Relaxed structures from a DFT study of interstitial H in amorphous In-Ga-Zn oxide (In:Ga:Zn = 2:2:1)

They can include metastable forms and reference structures, such as a clean host or a free molecule. Learned potentials proposed many of the starting structures, and made any amorphous part.

A periodic cell (Ga28HIn28O98Zn14, charge +1), relaxed in r2SCAN:
169
Lattice="12.9176 0 0 0 12.9176 0 0 0 12.9176" pbc="T T T"
O 7.669 8.082 0.133
O 1.718 11.556 0.197
Ga 8.425 11.645 0.195
In 1.774 0.735 0.374
Ga 9.326 3.589 0.441
Ga 1.444 6.766 0.356
O 4.106 0.636 0.455
O 4.069 3.73 0.51
In 4.466 5.803 0.558
O 1.091 2.639 0.746
In 9.143 6.652 0.73
O 7.591 0.244 0.768
O 1.903 8.504 0.807
O 9.698 10.636 1.034
Ga 11.511 11.045 1.026
O 10.881 2.41 1.137
In 12.347 3.995 1.052
O 12.62 6.32 1.111
O 11.825 12.847 1.09
Ga 3.709 9.137 1.25
H 4.602 0.658 1.312
O 10.282 4.923 1.461
O 4.873 7.71 1.537
O 4.573 10.939 1.489
O 7.96 3.025 1.601
O 2.455 5.773 1.656
Ga 6.645 8.067 1.686
In 2.522 3.648 1.903
Zn 2.728 11.519 2.095
O 7.546 6.508 2.263
O 10.177 7.756 2.299
O 1.942 0.235 2.457
Zn 1.007 9.051 2.466
Zn 9.169 9.406 2.453
O 12.372 10.249 2.477
In 7.548 1.222 2.617
O 7.206 9.571 2.567
O 5.029 5.099 2.731
Ga 11.725 6.864 2.736
O 5.585 0.435 2.802
O 0.521 4.272 2.841
In 6.932 4.368 2.753
In 11.344 1.199 2.934
O 2.789 9.758 2.87
In 5.936 11.246 3.052
O 9.383 0.511 3.295
Zn 10.042 4.484 3.336
O 3.176 2.591 3.658
O 0.28 7.663 3.675
Ga 1.905 1.251 3.941
In 1.627 6.008 3.898
O 10.892 2.956 4.038
O 9.833 10.474 3.976
Zn 4.995 1.735 4.056
O 11.465 5.652 4.144
Zn 8.117 6.824 4.135
O 3.318 7.24 4.105
Ga 11.747 10.681 4.144
O 6.809 2.616 4.169
O 8.358 4.837 4.239
Ga 4.804 6.193 4.195
O 0.17 1.806 4.272
Ga 12.582 3.714 4.511
O 7.36 11.891 4.48
O 11.785 12.485 4.498
O 6.207 7.326 4.626
Ga 9.173 12.166 4.561
In 3.464 9.228 4.84
O 4.911 10.707 4.822
O 1.42 4.305 5.174
O 9.363 7.411 5.382
O 1.552 9.794 5.438
O 1.8 0.32 5.56
Zn 3.215 3.526 5.617
O 4.508 5.057 5.676
O 11.696 9.666 5.669
Ga 12.824 0.452 5.812
In 8.144 3.423 5.773
In 9.468 9.369 5.788
O 4.371 1.72 5.897
Zn 10.618 5.931 5.966
In 0.214 8.151 6
O 1.611 6.631 6.234
In 6.357 11.33 6.222
O 9.481 11.809 6.332
O 11.983 4.179 6.392
Ga 6.21 7.927 6.357
O 7.379 9.367 6.614
O 9.412 2.051 6.704
O 4.436 8.477 6.748
O 6.865 0.385 7.035
O 9.29 4.819 6.996
Ga 1.351 10.609 7.088
In 3.076 0.57 7.176
O 12.175 1.464 7.23
Ga 5.714 1.835 7.187
O 6.472 3.493 7.161
O 11.751 7.049 7.246
O 12.913 11.858 7.213
Ga 10.954 2.93 7.296
In 0.901 4.803 7.307
Ga 5.468 5.057 7.268
O 6.803 6.395 7.256
Zn 11.099 11.159 7.372
O 2.562 3.402 7.488
In 3.076 7.148 7.715
O 2.864 11.431 7.68
O 10.006 9.589 7.843
In 8.907 0.341 7.851
O 1.248 8.936 7.95
O 5.688 10.984 8.147
Ga 8.317 5.77 8.234
Ga 10.67 7.941 8.405
O 4.659 1.123 8.537
O 4.537 5.87 8.597
In 7.987 9.437 8.732
O 8.99 7.368 8.805
In 4.008 10.134 8.838
O 1.831 0.995 8.852
O 1.645 6.18 8.933
O 10.678 12.418 8.896
O 8.038 11.534 9.04
In 12.594 0.351 9.056
O 10.666 3.257 9.107
Ga 2.212 2.843 9.222
O 0.536 3.687 9.262
In 6.206 12.711 9.278
O 7.951 1.323 9.538
O 3.761 8.252 9.63
O 7.807 4.696 9.661
In 0.668 7.85 9.716
Zn 8.87 3.043 9.779
O 11.64 8.46 9.891
Zn 5.388 6.983 10.029
O 6.613 8.605 10.087
Zn 9.557 11.601 10.246
Ga 2.454 12.732 10.242
O 0.785 11.901 10.342
Ga 12.042 3.286 10.359
O 3.819 11.528 10.431
O 3.188 3.689 10.501
Zn 2.299 5.375 10.659
O 12.205 1.485 10.837
O 9.179 9.709 10.878
O 1.566 9.234 10.981
O 5.808 0.284 11.247
O 2.586 1.202 11.404
Ga 7.003 4.724 11.371
Ga 3.169 8.455 11.421
O 0.692 6.479 11.49
Ga 10.781 8.995 11.464
O 6.329 3.011 11.621
Ga 7.455 9.16 11.628
O 5.715 5.98 11.672
In 7.567 1.292 11.773
In 4.329 2.39 11.83
O 9.322 2.486 11.818
Ga 0.818 10.702 11.765
O 11.751 4.218 11.911
O 9.443 12.596 11.853
Zn 11.802 6.131 12.023
O 3.109 6.69 12.028
O 10.458 7.399 12.21
O 11.974 10.23 12.298
O 6.973 10.79 12.331
In 10.92 1.077 12.414
O 4.27 9.494 12.372
In 4.917 11.622 12.371
O 8.374 5.013 12.559

A periodic cell (Ga28HIn28O98Zn14, charge +1), relaxed in HSE06:
169
Lattice="12.9176 0 0 0 12.9176 0 0 0 12.9176" pbc="T T T"
O 7.675 8.062 0.131
O 1.689 11.584 0.21
Ga 8.436 11.655 0.191
O 4.153 0.632 0.434
In 1.828 0.745 0.398
Ga 9.313 3.58 0.437
Ga 1.44 6.775 0.366
O 4.034 3.757 0.517
In 4.455 5.815 0.566
In 9.143 6.638 0.722
O 7.625 0.269 0.754
O 1.1 2.624 0.761
O 1.912 8.504 0.814
In 12.338 3.97 1.043
O 9.696 10.645 1.043
Ga 11.505 11.045 1.027
O 10.872 2.403 1.121
O 12.623 6.314 1.114
O 11.776 12.848 1.105
H 4.639 0.65 1.289
Ga 3.717 9.137 1.257
O 10.279 4.912 1.44
O 4.883 7.712 1.519
O 4.587 10.935 1.496
O 7.953 3.036 1.611
O 2.448 5.777 1.668
Ga 6.657 8.053 1.684
In 2.499 3.658 1.914
Zn 2.742 11.514 2.1
O 7.554 6.496 2.258
O 10.177 7.744 2.286
Zn 9.173 9.402 2.448
O 1.999 0.248 2.467
Zn 1.005 9.058 2.47
O 12.365 10.256 2.481
In 7.551 1.232 2.603
O 7.203 9.551 2.574
O 5.049 5.111 2.729
Ga 11.72 6.856 2.729
O 5.621 0.413 2.819
O 0.509 4.266 2.817
In 6.936 4.37 2.767
In 11.323 1.184 2.932
O 2.796 9.752 2.875
In 5.938 11.222 3.072
O 9.359 0.511 3.32
Zn 10.044 4.472 3.32
O 3.171 2.602 3.658
O 0.277 7.655 3.669
In 1.623 6.025 3.873
Ga 1.909 1.255 3.951
O 10.912 2.946 4.002
O 9.83 10.465 3.987
Zn 5 1.732 4.053
O 11.456 5.643 4.13
Zn 8.109 6.808 4.139
O 3.32 7.229 4.108
Ga 11.739 10.688 4.145
O 6.812 2.618 4.165
O 8.366 4.819 4.24
Ga 4.804 6.186 4.202
O 0.179 1.806 4.278
Ga 12.585 3.716 4.493
O 7.351 11.825 4.512
O 11.802 12.49 4.488
O 6.211 7.303 4.639
Ga 9.147 12.147 4.562
In 3.464 9.209 4.845
O 4.909 10.68 4.831
O 1.411 4.352 5.142
O 9.363 7.426 5.365
O 1.571 9.781 5.458
O 1.805 0.337 5.575
Zn 3.201 3.543 5.608
O 4.52 5.048 5.676
O 11.706 9.665 5.66
Ga 12.828 0.46 5.811
In 8.137 3.426 5.78
In 9.477 9.365 5.793
O 4.359 1.707 5.898
Zn 10.606 5.936 5.951
In 0.222 8.161 6.019
In 6.342 11.292 6.241
O 1.618 6.652 6.261
O 9.5 11.816 6.324
O 11.992 4.166 6.381
Ga 6.211 7.912 6.365
O 7.379 9.348 6.639
O 9.408 2.063 6.707
O 4.435 8.439 6.726
O 6.866 0.367 7.027
O 9.279 4.823 6.987
O 6.459 3.482 7.149
Ga 1.344 10.614 7.091
In 3.083 0.551 7.187
O 12.17 1.458 7.234
Ga 5.713 1.818 7.169
O 11.748 7.046 7.224
O 12.915 11.865 7.207
Ga 10.96 2.93 7.293
In 0.886 4.841 7.288
Ga 5.468 5.055 7.269
O 6.805 6.384 7.267
Zn 11.102 11.157 7.369
O 2.535 3.459 7.472
In 3.087 7.151 7.731
O 2.848 11.431 7.701
In 8.914 0.335 7.827
O 10.018 9.571 7.835
O 1.19 8.96 7.96
Ga 8.318 5.76 8.239
O 5.651 10.994 8.153
Ga 10.683 7.926 8.4
O 4.671 1.104 8.521
O 4.545 5.884 8.594
In 8.012 9.409 8.739
O 9.006 7.353 8.798
O 1.84 1.023 8.855
O 1.64 6.217 8.941
In 3.986 10.178 8.897
O 10.678 12.422 8.882
O 8.044 11.504 9
In 12.584 0.354 9.051
O 10.663 3.274 9.096
Ga 2.188 2.88 9.188
O 0.517 3.716 9.246
In 6.24 12.708 9.248
O 7.969 1.302 9.521
O 3.756 8.284 9.64
O 7.801 4.686 9.663
In 0.674 7.878 9.727
Zn 8.872 3.031 9.771
O 11.638 8.43 9.896
Zn 5.391 6.992 10.044
O 6.643 8.599 10.099
Zn 9.542 11.609 10.228
Ga 12.036 3.293 10.347
Ga 2.445 12.776 10.261
O 0.78 11.942 10.355
O 3.159 3.707 10.482
O 3.776 11.547 10.473
Zn 2.284 5.402 10.66
O 12.17 1.492 10.818
O 9.191 9.705 10.876
O 1.561 9.26 10.988
O 5.88 0.192 11.22
O 2.6 1.231 11.43
Ga 6.994 4.708 11.371
Ga 3.154 8.468 11.437
O 0.698 6.51 11.502
Ga 10.787 8.988 11.465
O 6.299 2.991 11.607
Ga 7.481 9.156 11.638
O 5.701 5.954 11.677
In 7.554 1.287 11.759
In 4.291 2.46 11.829
O 9.3 2.475 11.818
Ga 0.813 10.732 11.766
O 9.461 12.583 11.846
O 11.78 4.218 11.907
Zn 11.812 6.131 12.038
O 3.111 6.704 12.037
O 10.462 7.399 12.219
O 11.974 10.235 12.296
In 10.91 1.075 12.408
O 4.255 9.509 12.38
O 6.99 10.764 12.372
In 4.943 11.61 12.374
O 8.364 5.001 12.554

A periodic cell (Ga28In28O98Zn14), relaxed in r2SCAN:
168
Lattice="12.9176 0 0 0 12.9176 0 0 0 12.9176" pbc="T T T"
O 7.628 7.868 0.043
O 4.932 0.815 0.121
Ga 8.559 11.559 0.232
O 0.84 11.436 0.266
Ga 9.179 3.469 0.437
Ga 1.396 6.822 0.409
In 1.1 0.573 0.527
O 3.906 3.786 0.598
In 4.391 5.866 0.658
In 9.122 6.548 0.714
O 0.894 2.629 0.768
O 1.927 8.562 0.755
Ga 11.805 11.078 0.92
O 7.665 0 1.082
O 10.692 2.386 1.069
In 12.198 3.995 1.053
O 12.559 6.314 1.094
O 9.931 10.71 1.123
O 11.886 0.073 1.151
Ga 3.736 9.366 1.29
O 4.731 11.145 1.435
O 7.693 2.79 1.488
O 10.159 4.83 1.456
O 4.874 7.828 1.485
Ga 6.671 8.008 1.629
O 2.394 5.807 1.708
Zn 4.126 0.177 1.77
In 2.362 3.607 1.955
O 2.293 0.451 2.288
O 7.536 6.437 2.252
O 10.173 7.687 2.262
Zn 9.305 9.399 2.376
Zn 1.163 9.245 2.468
O 12.429 10.237 2.484
O 7.337 9.416 2.586
In 6.936 4.313 2.708
O 5.057 5.126 2.73
Ga 11.773 6.941 2.742
O 0.474 4.292 2.815
In 7.508 1.073 2.876
In 11.362 1.214 2.942
O 2.939 9.798 2.889
In 6.063 11.072 3.021
O 5.488 0.387 3.135
O 9.445 0.614 3.439
Zn 10.087 4.565 3.376
O 0.341 7.731 3.638
O 3.199 2.645 3.761
Ga 2.008 1.207 3.935
O 10.996 3.007 3.928
In 1.644 6.055 3.866
O 9.911 10.419 3.959
O 11.496 5.72 4.139
Zn 8.119 6.819 4.104
O 3.356 7.213 4.134
Ga 11.815 10.658 4.135
O 0.254 1.761 4.232
O 6.824 2.64 4.197
O 8.366 4.807 4.203
Ga 4.831 6.169 4.232
Zn 5.023 1.821 4.339
O 7.47 11.876 4.338
Ga 12.645 3.696 4.501
Ga 9.287 12.106 4.51
O 11.846 12.465 4.505
O 6.238 7.29 4.657
In 3.505 9.22 4.805
O 5.095 10.537 4.802
O 1.399 4.372 5.157
O 9.373 7.386 5.365
O 1.616 9.821 5.46
O 1.903 0.347 5.601
Zn 3.184 3.561 5.697
O 4.504 5.069 5.719
O 11.738 9.657 5.672
Ga 12.905 0.435 5.813
In 8.156 3.444 5.788
In 9.502 9.345 5.768
Zn 10.614 5.911 5.954
In 0.263 8.18 5.986
O 4.424 1.879 6.155
In 6.429 11.329 6.169
O 1.646 6.668 6.257
O 9.524 11.727 6.28
O 11.943 4.159 6.366
Ga 6.221 7.942 6.367
O 9.507 2.031 6.518
O 7.424 9.359 6.604
O 6.882 0.388 6.685
O 4.45 8.467 6.772
O 9.287 4.822 7.019
Ga 1.403 10.621 7.114
O 12.257 1.485 7.22
O 6.518 3.564 7.167
O 11.811 6.979 7.217
O 0.03 11.863 7.206
In 3.19 0.578 7.281
Ga 10.955 2.897 7.31
In 0.797 4.926 7.282
Ga 5.468 5.079 7.3
O 6.791 6.425 7.313
Ga 5.952 1.835 7.441
Zn 11.129 11.136 7.38
O 2.445 3.554 7.524
In 8.892 0.342 7.647
In 3.1 7.158 7.752
O 10.062 9.532 7.82
O 2.895 11.443 7.75
O 1.205 8.948 7.948
O 5.727 10.998 8.118
Ga 8.284 5.721 8.277
Ga 10.681 7.858 8.345
O 4.771 1.06 8.658
O 4.524 5.853 8.653
In 8.027 9.408 8.718
O 9 7.324 8.794
O 10.668 12.475 8.828
O 7.612 1.504 8.903
In 4.079 10.176 8.92
O 8.127 11.536 8.869
In 12.596 0.365 9.041
O 1.9 1.053 8.978
O 1.648 6.179 8.96
O 10.485 3.077 9.118
Ga 2.013 2.938 9.178
O 0.317 3.716 9.196
In 6.315 12.662 9.31
O 7.751 4.669 9.71
In 0.665 7.844 9.702
O 3.742 8.293 9.699
Zn 8.625 2.864 9.841
O 11.614 8.328 9.858
Zn 5.342 7.013 10.078
O 6.577 8.634 10.07
Zn 9.506 11.662 10.19
O 0.816 11.883 10.229
Ga 11.88 3.258 10.34
O 3.969 11.692 10.446
Ga 2.464 12.763 10.386
O 2.885 3.625 10.612
Zn 2.255 5.426 10.727
O 9.108 9.649 10.763
O 12.15 1.469 10.864
O 1.559 9.263 10.912
O 6.677 12.697 11.274
Ga 6.86 4.681 11.372
Ga 10.673 8.885 11.373
O 6.052 3.004 11.518
O 0.66 6.507 11.518
Ga 3.108 8.494 11.527
Ga 7.487 9.055 11.62
Ga 0.598 10.64 11.576
O 5.614 5.967 11.705
O 2.458 0.926 11.848
O 8.96 2.281 11.831
O 11.581 4.198 11.885
O 9.677 12.344 11.904
In 4.015 2.45 11.954
Zn 11.778 6.113 11.977
O 3.069 6.71 12.065
O 10.341 7.286 12.116
O 11.818 10.109 12.131
In 5.222 11.579 12.303
In 10.745 1.084 12.363
O 4.201 9.633 12.38
In 7.008 1.427 12.516
O 8.197 4.883 12.63
O 7.111 10.51 12.651

A periodic cell (Ga28In28O98Zn14), relaxed in HSE06:
168
Lattice="12.9176 0 0 0 12.9176 0 0 0 12.9176" pbc="T T T"
O 4.928 0.814 0.116
O 7.655 7.896 0.061
Ga 8.573 11.583 0.222
O 0.813 11.455 0.258
Ga 9.167 3.472 0.434
Ga 1.396 6.828 0.412
In 1.103 0.569 0.568
O 3.876 3.8 0.599
In 4.387 5.867 0.655
In 9.127 6.547 0.705
O 0.88 2.611 0.817
O 1.938 8.562 0.754
Ga 11.802 11.089 0.926
O 7.709 0.065 1.03
O 10.679 2.384 1.058
In 12.186 3.977 1.061
O 12.568 6.311 1.099
O 9.929 10.741 1.134
O 11.881 0.084 1.164
Ga 3.752 9.354 1.296
O 10.162 4.828 1.444
O 4.761 11.13 1.448
O 7.69 2.835 1.498
O 4.887 7.818 1.471
Ga 6.681 8 1.634
O 2.392 5.81 1.706
Zn 4.149 0.157 1.773
In 2.344 3.62 1.955
O 7.549 6.432 2.246
O 10.179 7.697 2.238
O 2.311 0.423 2.305
Zn 9.302 9.408 2.37
Zn 1.165 9.252 2.467
O 12.433 10.255 2.49
O 7.325 9.417 2.585
In 6.939 4.33 2.724
O 5.07 5.132 2.729
Ga 11.764 6.937 2.734
In 7.512 1.116 2.822
O 0.466 4.306 2.808
O 2.955 9.768 2.895
In 11.333 1.194 2.95
O 5.533 0.38 3.123
In 6.046 11.05 3.066
O 9.407 0.596 3.447
Zn 10.086 4.549 3.362
O 0.335 7.721 3.632
O 3.185 2.642 3.738
In 1.633 6.065 3.84
Ga 2.003 1.2 3.934
O 11.014 2.996 3.898
O 9.902 10.418 3.97
O 11.474 5.719 4.124
Zn 8.11 6.807 4.11
O 3.348 7.188 4.148
Ga 11.8 10.671 4.134
O 0.26 1.765 4.239
O 6.826 2.64 4.193
O 8.371 4.793 4.209
Ga 4.827 6.155 4.24
Zn 5.017 1.836 4.289
O 7.443 11.794 4.404
Ga 12.653 3.692 4.49
Ga 9.239 12.089 4.516
O 11.857 12.476 4.493
O 6.236 7.268 4.663
In 3.502 9.192 4.814
O 5.063 10.534 4.831
O 1.402 4.404 5.136
O 9.367 7.407 5.349
O 1.63 9.796 5.478
O 1.897 0.353 5.606
Zn 3.171 3.57 5.683
O 4.528 5.04 5.717
O 11.744 9.655 5.658
Ga 12.904 0.44 5.812
In 8.154 3.446 5.796
In 9.505 9.348 5.775
Zn 10.604 5.926 5.938
In 0.265 8.182 6.003
O 4.386 1.835 6.108
In 6.4 11.287 6.212
O 1.646 6.68 6.297
O 9.548 11.742 6.276
O 11.967 4.148 6.356
Ga 6.225 7.915 6.374
O 9.507 2.046 6.518
O 7.416 9.336 6.631
O 6.874 0.351 6.732
O 4.452 8.415 6.743
O 9.283 4.825 7.007
Ga 1.394 10.618 7.113
O 12.248 1.478 7.224
O 6.503 3.525 7.159
O 11.8 6.98 7.195
O 0.034 11.869 7.195
In 3.168 0.555 7.289
Ga 5.883 1.81 7.341
Ga 10.963 2.906 7.301
In 0.805 4.936 7.274
Ga 5.476 5.064 7.305
O 6.802 6.395 7.308
Zn 11.137 11.131 7.375
O 2.439 3.566 7.513
In 8.918 0.339 7.638
In 3.116 7.156 7.768
O 10.07 9.52 7.812
O 2.883 11.435 7.754
O 1.14 8.972 7.959
O 5.696 11.003 8.152
Ga 8.296 5.715 8.28
Ga 10.693 7.853 8.342
O 4.778 1.046 8.615
O 4.541 5.863 8.649
In 8.044 9.385 8.729
O 9.014 7.316 8.784
O 8.136 11.499 8.85
O 10.676 12.463 8.82
O 7.716 1.453 8.946
In 12.58 0.368 9.037
O 1.904 1.067 8.986
O 1.658 6.203 8.972
In 4.05 10.23 8.987
O 10.511 3.127 9.104
Ga 2.024 2.951 9.171
O 0.338 3.736 9.196
In 6.368 12.69 9.26
O 7.749 4.663 9.705
In 0.676 7.858 9.71
O 3.744 8.327 9.706
Zn 8.661 2.873 9.833
O 11.62 8.298 9.861
Zn 5.348 7.024 10.094
O 6.61 8.619 10.085
Zn 9.509 11.654 10.177
O 0.789 11.911 10.244
Ga 11.898 3.272 10.33
Ga 2.424 12.8 10.424
O 3.894 11.701 10.5
O 2.899 3.625 10.606
Zn 2.264 5.433 10.73
O 12.118 1.479 10.841
O 9.127 9.641 10.765
O 1.554 9.28 10.918
O 6.613 12.7 11.235
Ga 6.866 4.679 11.372
Ga 10.685 8.87 11.372
O 6.039 3.012 11.536
O 0.674 6.527 11.527
Ga 3.097 8.506 11.542
Ga 7.507 9.068 11.628
Ga 0.579 10.651 11.574
O 5.621 5.961 11.717
O 8.954 2.288 11.835
O 2.431 0.961 11.879
O 11.629 4.193 11.888
O 9.688 12.357 11.887
In 4.008 2.46 11.974
Zn 11.797 6.107 11.994
O 3.08 6.72 12.065
O 10.355 7.277 12.12
O 11.813 10.104 12.136
In 5.215 11.581 12.304
In 10.738 1.097 12.354
O 4.199 9.641 12.389
In 7.004 1.416 12.453
O 8.218 4.893 12.606
O 7.13 10.544 12.625

A periodic cell (Ga28HIn28O98Zn14, charge +1), relaxed in r2SCAN:
169
Lattice="12.9176 0 0 0 12.9176 0 0 0 12.9176" pbc="T T T"
O 7.684 8.085 0.141
O 1.696 11.497 0.209
Ga 8.447 11.67 0.192
In 1.318 0.649 0.397
O 4.281 0.585 0.436
Ga 9.282 3.587 0.447
Ga 1.437 6.764 0.36
O 4.033 3.728 0.552
In 4.453 5.796 0.586
In 9.138 6.643 0.722
O 7.624 0.276 0.757
O 0.992 2.647 0.767
O 1.91 8.494 0.816
O 12.028 12.876 0.924
Ga 11.575 11.073 0.987
In 12.296 4.014 1.065
O 12.605 6.325 1.105
O 9.753 10.739 1.075
O 10.847 2.371 1.161
H 4.8 0.634 1.273
Ga 3.717 9.143 1.256
O 10.26 4.905 1.46
O 4.882 7.714 1.541
O 4.636 10.917 1.489
O 7.935 3.033 1.614
O 2.435 5.761 1.667
Ga 6.656 8.068 1.692
In 2.465 3.616 1.901
Zn 2.838 11.603 2.011
O 7.558 6.508 2.268
O 10.193 7.775 2.264
O 1.915 0.245 2.426
Zn 9.205 9.431 2.427
Zn 1.032 9.105 2.464
O 12.39 10.294 2.469
In 7.564 1.228 2.621
O 7.245 9.561 2.574
O 5.03 5.113 2.741
Ga 11.739 6.9 2.734
O 5.625 0.418 2.83
O 0.495 4.291 2.849
In 6.926 4.377 2.775
O 2.805 9.818 2.852
In 11.337 1.258 2.982
In 5.976 11.23 3.062
O 9.405 0.504 3.285
Zn 10.041 4.529 3.353
O 3.169 2.581 3.652
O 0.296 7.692 3.661
Ga 1.901 1.239 3.929
In 1.634 6.021 3.874
Zn 4.996 1.731 4.05
O 9.852 10.476 3.976
O 10.881 3 4.074
O 11.465 5.69 4.144
Zn 8.115 6.839 4.14
O 3.32 7.259 4.091
Ga 11.761 10.695 4.141
O 6.816 2.617 4.18
Ga 4.8 6.207 4.204
O 0.169 1.826 4.266
O 8.355 4.851 4.255
Ga 12.589 3.74 4.524
O 7.386 11.873 4.5
O 11.801 12.505 4.487
O 6.211 7.331 4.625
Ga 9.192 12.165 4.561
In 3.466 9.248 4.818
O 4.93 10.705 4.82
O 1.435 4.323 5.168
O 9.375 7.421 5.376
O 1.554 9.803 5.426
O 1.802 0.341 5.566
Zn 3.222 3.523 5.606
O 4.505 5.066 5.684
O 11.712 9.679 5.667
Ga 12.832 0.457 5.822
In 8.155 3.429 5.779
In 9.478 9.378 5.785
O 4.369 1.727 5.89
Zn 10.619 5.943 5.975
In 0.228 8.158 5.991
O 1.624 6.642 6.238
In 6.356 11.32 6.232
O 9.52 11.823 6.329
O 11.995 4.194 6.397
Ga 6.212 7.932 6.355
O 7.39 9.365 6.611
O 9.432 2.056 6.695
O 4.44 8.474 6.725
O 6.873 0.38 7.03
O 9.297 4.826 7.009
Ga 1.366 10.614 7.077
In 3.066 0.595 7.202
O 12.194 1.475 7.239
Ga 5.718 1.837 7.171
O 6.479 3.495 7.157
O 11.767 7.055 7.244
O 0.011 11.866 7.214
Ga 10.967 2.941 7.298
In 0.92 4.817 7.3
Ga 5.474 5.059 7.271
O 6.806 6.4 7.258
Zn 11.119 11.153 7.377
O 2.553 3.372 7.483
O 2.885 11.438 7.644
In 3.097 7.162 7.716
In 8.931 0.346 7.842
O 10.017 9.589 7.84
O 1.266 8.943 7.948
Ga 8.312 5.772 8.245
O 5.697 10.953 8.163
Ga 10.676 7.94 8.398
O 4.671 1.124 8.522
O 4.546 5.863 8.607
In 7.988 9.433 8.728
O 8.998 7.369 8.803
O 1.847 0.994 8.921
O 1.68 6.17 8.937
In 3.983 10.168 8.867
O 10.697 12.421 8.895
O 8.065 11.529 9.01
In 12.606 0.349 9.065
O 10.668 3.26 9.107
Ga 2.202 2.854 9.224
In 6.234 12.709 9.233
O 0.532 3.708 9.254
O 7.972 1.334 9.519
O 3.789 8.261 9.628
O 7.785 4.698 9.67
In 0.677 7.828 9.701
Zn 8.865 3.058 9.765
O 11.654 8.446 9.883
Zn 5.406 6.983 10.034
O 6.636 8.596 10.1
Zn 9.57 11.592 10.233
Ga 12.046 3.301 10.355
O 0.758 11.886 10.372
Ga 2.417 12.749 10.353
O 3.78 11.54 10.461
O 3.156 3.634 10.553
Zn 2.316 5.357 10.675
O 12.22 1.5 10.841
O 9.195 9.709 10.88
O 1.587 9.199 10.964
O 5.858 0.219 11.192
Ga 6.958 4.697 11.38
Ga 3.193 8.435 11.421
O 0.693 6.461 11.488
Ga 10.786 8.969 11.452
O 2.471 1.146 11.593
O 6.264 2.992 11.638
Ga 7.477 9.16 11.634
O 5.694 5.975 11.685
In 7.533 1.304 11.753
O 9.291 2.499 11.817
Ga 0.83 10.644 11.76
O 9.464 12.593 11.835
In 4.253 2.327 11.939
O 11.716 4.21 11.912
Zn 11.802 6.123 12.007
O 3.106 6.677 12.04
O 10.437 7.369 12.177
O 11.987 10.177 12.296
In 10.882 1.112 12.378
O 4.272 9.494 12.374
O 7.006 10.781 12.36
In 4.95 11.62 12.366
O 8.332 5.006 12.568
